Relaxed surfaces of NiTiTeO6 (P42nm)

Miller indices refer to the conventional cell with roughly a = 4.6 Å, c = 9.1 Å. A slab's termination, or an adsorbate's site, needn't be the most stable one. Unless it was free, the lattice is the bulk crystal's, which may come from another functional.

A (110) slab with H added as an adsorbate (1 H, 12 Ni, 72 O, 12 Te and 12 Ti atoms, net moment 1 μB), relaxed in r2SCAN+U with the first 36 atoms held:
109
Lattice="9.0043 0 0 0 13.1101 0 0 0 23.9437" pbc="T T F"
O 6.041 3.278 6.148
O 6.04 9.833 6.148
O 0.004 3.277 6.176
O 2.886 3.277 6.186
O 0.004 9.832 6.176
O 2.886 9.833 6.187
Ti 7.371 3.277 7.184
Ti 7.37 9.832 7.183
O 4.518 1.207 7.305
O 7.393 1.225 7.271
O 1.56 1.255 7.333
O 1.56 5.297 7.336
O 4.519 5.346 7.31
O 7.393 5.328 7.273
O 1.56 7.81 7.334
O 4.518 7.762 7.307
O 7.393 7.78 7.271
O 1.56 11.852 7.336
O 4.519 11.901 7.311
O 7.393 11.883 7.272
Te 1.48 3.276 7.372
Ni 4.477 3.277 7.402
Te 1.48 9.831 7.372
Ni 4.476 9.832 7.403
Te 5.979 -0.001 7.544
Ni 8.98 0 7.483
Te 5.979 6.554 7.544
Ni 8.981 6.555 7.484
Ti 2.891 6.554 7.597
Ti 2.891 13.109 7.597
O 0.096 3.276 8.681
O 0.096 9.83 8.681
O 2.888 3.275 8.779
O 6.076 3.276 8.807
O 2.887 9.83 8.779
O 6.076 9.831 8.807
O 2.951 6.563 9.425
O 6.06 6.556 9.41
O 2.947 13.095 9.435
O 6.055 13.103 9.4
O 8.998 6.566 9.478
O 0.027 13.089 9.485
Ti 7.512 0.003 10.722
O 1.587 1.871 10.706
O 7.462 1.929 10.707
O 4.54 2.03 10.709
Ni 0.071 3.273 10.72
Ti 3.012 3.28 10.723
Te 6.048 3.269 10.723
O 4.545 4.513 10.732
O 7.451 4.605 10.743
O 1.587 4.669 10.713
Te 1.463 6.552 10.681
O 1.596 8.451 10.725
O 7.443 8.506 10.733
O 4.532 8.599 10.737
Ni 0.056 9.831 10.693
Ti 2.999 9.822 10.681
Te 6.047 9.833 10.723
O 4.53 11.067 10.728
O 1.602 11.221 10.739
O 7.449 11.167 10.716
Te 1.488 13.109 10.727
Ni 4.533 13.108 10.725
Ti 7.448 6.549 10.822
Ni 4.548 6.553 10.757
O 0.035 6.573 11.947
O 2.926 6.566 11.951
O 0.028 13.094 11.972
O 2.95 13.109 12.014
O 6.063 13.1 12.054
O 6.063 6.575 12.15
O 6.073 3.221 12.629
O 6.072 9.856 12.645
O 2.873 3.239 12.657
O 2.904 9.848 12.745
O 0.059 9.854 12.718
O 0.104 3.233 12.762
Ti 2.977 6.508 13.778
Ti 2.906 0.019 13.852
Ni 0.034 6.568 13.932
Te 5.996 13.089 13.911
Ni 4.47 3.271 14.019
O 4.423 5.309 13.981
O 7.519 5.284 14.028
Te 1.44 9.809 13.988
Ni 4.525 9.813 14.018
Ni 8.991 13.075 13.977
O 1.563 1.22 14.127
O 4.525 1.184 14.146
Te 1.479 3.294 14.077
O 1.563 5.297 14.107
Te 6.024 6.538 14.086
O 4.426 7.782 14.103
O 7.509 7.817 14.075
O 1.607 11.797 14.126
O 7.396 1.207 14.215
Ti 7.39 3.305 14.24
O 1.6 7.858 14.165
Ti 7.377 9.779 14.244
O 4.542 11.877 14.163
O 7.403 11.855 14.194
O 0.013 3.249 15.276
O 2.888 3.243 15.256
O 6.04 3.366 15.261
O 6.056 9.745 15.302
O 0.053 9.849 15.257
O 2.903 9.91 15.346
H 2.84 9.194 15.991

A (110) slab with H added as an adsorbate (1 H, 12 Ni, 72 O, 12 Te and 12 Ti atoms, net moment 1 μB), relaxed in r2SCAN+U with the first 36 atoms held:
109
Lattice="9.0043 0 0 0 13.1101 0 0 0 23.9437" pbc="T T F"
O 6.041 3.278 6.148
O 6.04 9.833 6.148
O 0.004 3.277 6.176
O 2.886 3.277 6.186
O 0.004 9.832 6.176
O 2.886 9.833 6.187
Ti 7.371 3.277 7.184
Ti 7.37 9.832 7.183
O 4.518 1.207 7.305
O 7.393 1.225 7.271
O 1.56 1.255 7.333
O 1.56 5.297 7.336
O 4.519 5.346 7.31
O 7.393 5.328 7.273
O 1.56 7.81 7.334
O 4.518 7.762 7.307
O 7.393 7.78 7.271
O 1.56 11.852 7.336
O 4.519 11.901 7.311
O 7.393 11.883 7.272
Te 1.48 3.276 7.372
Ni 4.477 3.277 7.402
Te 1.48 9.831 7.372
Ni 4.476 9.832 7.403
Te 5.979 -0.001 7.544
Ni 8.98 0 7.483
Te 5.979 6.554 7.544
Ni 8.981 6.555 7.484
Ti 2.891 6.554 7.597
Ti 2.891 13.109 7.597
O 0.096 3.276 8.681
O 0.096 9.83 8.681
O 2.888 3.275 8.779
O 6.076 3.276 8.807
O 2.887 9.83 8.779
O 6.076 9.831 8.807
O 2.952 0.014 9.427
O 6.059 0.007 9.41
O 2.947 6.542 9.437
O 6.056 6.549 9.4
O 8.996 0.01 9.478
O 0.027 6.544 9.485
Te 1.463 0.003 10.683
O 1.585 1.898 10.725
O 4.549 2.046 10.749
O 7.452 1.958 10.746
Ni 0.059 3.281 10.708
Ti 3.005 3.27 10.701
Te 6.054 3.282 10.714
O 4.546 4.515 10.731
O 7.459 4.612 10.716
O 1.59 4.669 10.729
Te 1.489 6.553 10.73
Ni 4.533 6.555 10.724
Ti 7.517 6.566 10.716
O 1.588 8.427 10.713
O 7.459 8.488 10.712
O 4.54 8.587 10.713
Ni 0.072 9.831 10.719
Ti 3.008 9.84 10.724
Te 6.045 9.827 10.722
O 4.544 11.071 10.727
O 1.586 11.228 10.708
O 7.451 11.16 10.734
Ni 4.548 0.001 10.761
Ti 7.451 13.097 10.813
O 0.026 0.013 11.944
O 2.922 0.01 11.955
O 0.022 6.542 11.972
O 2.951 6.548 12.018
O 6.068 0.009 12.145
O 6.066 6.536 12.051
O 6.074 9.79 12.629
O 2.894 3.307 12.678
O 6.124 3.321 12.655
O 2.871 9.806 12.655
O 0.079 3.322 12.795
O 0.098 9.805 12.76
Ti 2.945 13.103 13.788
Ni 0.019 0.021 13.927
Te 5.988 6.543 13.903
Ti 2.892 6.58 13.857
O 4.438 1.24 14.046
Ni 4.488 3.261 14.032
Ni 8.98 6.535 13.978
Ni 4.465 9.839 14.02
O 4.411 11.875 13.997
O 7.509 11.86 14.046
O 1.561 1.295 14.102
O 7.488 1.3 14.062
Ti 7.515 3.212 14.108
Te 1.544 3.269 14.087
O 1.573 5.284 14.125
O 1.557 7.796 14.114
O 4.523 7.751 14.135
Te 1.477 9.859 14.074
O 1.557 11.858 14.104
Te 5.99 13.088 14.076
O 4.545 5.331 14.2
O 7.382 5.293 14.24
O 7.39 7.763 14.213
Ti 7.388 9.869 14.24
O 0.008 3.307 15.239
O 2.926 3.302 15.298
O 0.007 9.81 15.272
O 2.883 9.806 15.256
O 6.039 9.917 15.262
O 6.056 3.171 15.357
H 5.943 3.687 16.159

A (110) slab with H added as an adsorbate (1 H, 12 Ni, 72 O, 12 Te and 12 Ti atoms, net moment 1 μB), relaxed in r2SCAN+U with the first 36 atoms held:
109
Lattice="9.0043 0 0 0 13.1101 0 0 0 23.9437" pbc="T T F"
O 6.041 3.278 6.148
O 6.04 9.833 6.148
O 0.004 3.277 6.176
O 2.886 3.277 6.186
O 0.004 9.832 6.176
O 2.886 9.833 6.187
Ti 7.371 3.277 7.184
Ti 7.37 9.832 7.183
O 4.518 1.207 7.305
O 7.393 1.225 7.271
O 1.56 1.255 7.333
O 1.56 5.297 7.336
O 4.519 5.346 7.31
O 7.393 5.328 7.273
O 1.56 7.81 7.334
O 4.518 7.762 7.307
O 7.393 7.78 7.271
O 1.56 11.852 7.336
O 4.519 11.901 7.311
O 7.393 11.883 7.272
Te 1.48 3.276 7.372
Ni 4.477 3.277 7.402
Te 1.48 9.831 7.372
Ni 4.476 9.832 7.403
Te 5.979 -0.001 7.544
Ni 8.98 0 7.483
Te 5.979 6.554 7.544
Ni 8.981 6.555 7.484
Ti 2.891 6.554 7.597
Ti 2.891 13.109 7.597
O 0.096 3.276 8.681
O 0.096 9.83 8.681
O 2.888 3.275 8.779
O 6.076 3.276 8.807
O 2.887 9.83 8.779
O 6.076 9.831 8.807
O 2.949 0.018 9.426
O 6.061 0.01 9.411
O 2.945 6.535 9.436
O 6.057 6.542 9.401
O 8.994 0.016 9.478
O 0.021 6.534 9.486
Te 1.461 0.004 10.682
O 1.584 1.902 10.735
O 4.545 2.043 10.729
Ni 0.057 3.279 10.727
Ti 3.008 3.268 10.685
Te 6.048 3.28 10.71
O 4.543 4.515 10.716
O 7.455 4.604 10.744
O 1.587 4.662 10.74
Te 1.486 6.55 10.727
Ni 4.532 6.554 10.727
Ti 7.509 6.569 10.726
O 1.586 8.424 10.707
O 7.458 8.486 10.709
O 4.537 8.585 10.708
Ni 0.071 9.83 10.72
Ti 3.006 9.838 10.726
Te 6.041 9.825 10.723
O 4.542 11.07 10.727
O 1.585 11.228 10.706
O 7.449 11.159 10.738
O 7.45 1.964 10.766
Ni 4.546 13.109 10.761
Ti 7.444 13.093 10.825
O 0.025 0.011 11.941
O 2.921 0.012 11.953
O 0.021 6.544 11.968
O 2.945 6.545 12.016
O 6.062 0.011 12.15
O 6.058 6.548 12.057
O 6.043 3.309 12.649
O 6.071 9.78 12.627
O 2.932 3.303 12.678
O 2.868 9.803 12.654
O 0.097 9.795 12.76
O 0.096 3.317 12.873
Ti 2.959 13.087 13.788
Ni 0.016 0.011 13.919
Te 5.982 6.546 13.914
Ti 2.888 6.574 13.858
Te 1.574 3.254 14.036
Ni 8.979 6.535 13.966
Ni 4.463 9.837 14.022
O 7.508 11.846 14.035
O 4.413 11.869 13.991
O 4.429 1.229 14.072
O 1.562 1.289 14.115
O 7.492 1.277 14.068
Ni 4.479 3.262 14.078
O 1.573 5.275 14.138
O 1.555 7.793 14.116
O 4.516 7.753 14.143
Te 1.474 9.857 14.076
O 1.555 11.853 14.103
Te 6.004 13.09 14.091
Ti 7.284 3.229 14.159
O 4.533 5.334 14.182
O 7.387 5.299 14.191
O 7.387 7.767 14.217
Ti 7.385 9.865 14.241
O 6.071 3.198 15.325
O 0.031 3.3 15.345
O 2.875 3.294 15.327
O 0.005 9.807 15.274
O 2.881 9.803 15.257
O 6.036 9.919 15.263
H 0.247 3.258 16.282

A (110) slab (12 Ni, 72 O, 12 Te and 12 Ti atoms, net moment 2 μB), relaxed in r2SCAN+U with the first 36 atoms held:
108
Lattice="9.0043 0 0 0 13.1101 0 0 0 23.9437" pbc="T T F"
O 6.041 3.278 6.148
O 6.04 9.833 6.148
O 0.004 3.277 6.176
O 2.886 3.277 6.186
O 0.004 9.832 6.176
O 2.886 9.833 6.187
Ti 7.371 3.277 7.184
Ti 7.37 9.832 7.183
O 4.518 1.207 7.305
O 7.393 1.225 7.271
O 1.56 1.255 7.333
O 1.56 5.297 7.336
O 4.519 5.346 7.31
O 7.393 5.328 7.273
O 1.56 7.81 7.334
O 4.518 7.762 7.307
O 7.393 7.78 7.271
O 1.56 11.852 7.336
O 4.519 11.901 7.311
O 7.393 11.883 7.272
Te 1.48 3.276 7.372
Ni 4.477 3.277 7.402
Te 1.48 9.831 7.372
Ni 4.476 9.832 7.403
Te 5.979 -0.001 7.544
Ni 8.98 0 7.483
Te 5.979 6.554 7.544
Ni 8.981 6.555 7.484
Ti 2.891 6.554 7.597
Ti 2.891 13.109 7.597
O 0.096 3.276 8.681
O 0.096 9.83 8.681
O 2.888 3.275 8.779
O 6.076 3.276 8.807
O 2.887 9.83 8.779
O 6.076 9.831 8.807
O 2.946 6.565 9.417
O 6.059 6.565 9.418
O 2.945 13.097 9.435
O 6.059 13.099 9.4
O 8.989 6.573 9.476
O 0.023 13.09 9.492
Ni 4.534 0.003 10.727
Ti 7.51 0.01 10.733
O 1.59 1.874 10.703
O 7.445 1.929 10.708
O 4.527 2.033 10.708
Ni 0.054 3.272 10.687
Ti 2.993 3.292 10.69
Te 6.034 3.271 10.725
O 4.529 4.51 10.73
O 7.436 4.591 10.749
O 1.581 4.654 10.702
Te 1.447 6.554 10.667
O 1.596 8.463 10.739
O 4.531 8.6 10.732
Ni 0.056 9.836 10.724
Ti 2.996 9.817 10.668
Te 6.034 9.839 10.716
O 4.532 11.077 10.708
O 1.601 11.222 10.737
Te 1.488 13.107 10.731
Ni 4.553 6.552 10.777
O 7.434 8.531 10.785
O 7.44 11.167 10.753
Ti 7.394 6.545 10.907
O 2.908 6.541 11.911
O 0.032 6.553 11.943
O 0.034 0.003 11.985
O 2.945 0.005 12.021
O 6.065 0.013 12.059
O 6.083 6.549 12.213
O 6.036 3.214 12.644
O 0.059 3.201 12.703
O 2.874 3.232 12.681
O 2.959 9.897 12.717
O 6.014 9.891 12.67
O 0.121 9.9 12.772
Ti 3.043 6.564 13.749
Te 6.017 0.017 13.918
Ni 0.06 6.556 13.923
O 4.379 7.805 13.913
Ni 4.461 9.813 13.919
Ti 2.922 13.087 13.858
Ni 0.004 0.011 14.002
Te 1.431 3.314 13.981
Ni 4.457 3.3 14.035
O 4.374 5.297 13.988
O 7.549 5.285 14.014
O 7.554 7.856 14.022
O 1.584 5.241 14.133
O 1.573 7.834 14.122
Te 1.502 9.786 14.077
O 4.542 11.921 14.127
O 4.546 1.218 14.18
O 7.417 1.243 14.217
O 1.636 1.299 14.185
Ti 7.379 3.37 14.225
Ti 7.411 9.747 14.214
O 1.59 11.856 14.162
O 7.404 11.876 14.22
Te 6.049 6.552 14.281
O 5.909 9.731 15.129
O 0.04 3.238 15.242
O 2.946 3.224 15.246
O 3.038 9.859 15.191
O 6.026 3.396 15.256
O 0.04 9.867 15.282
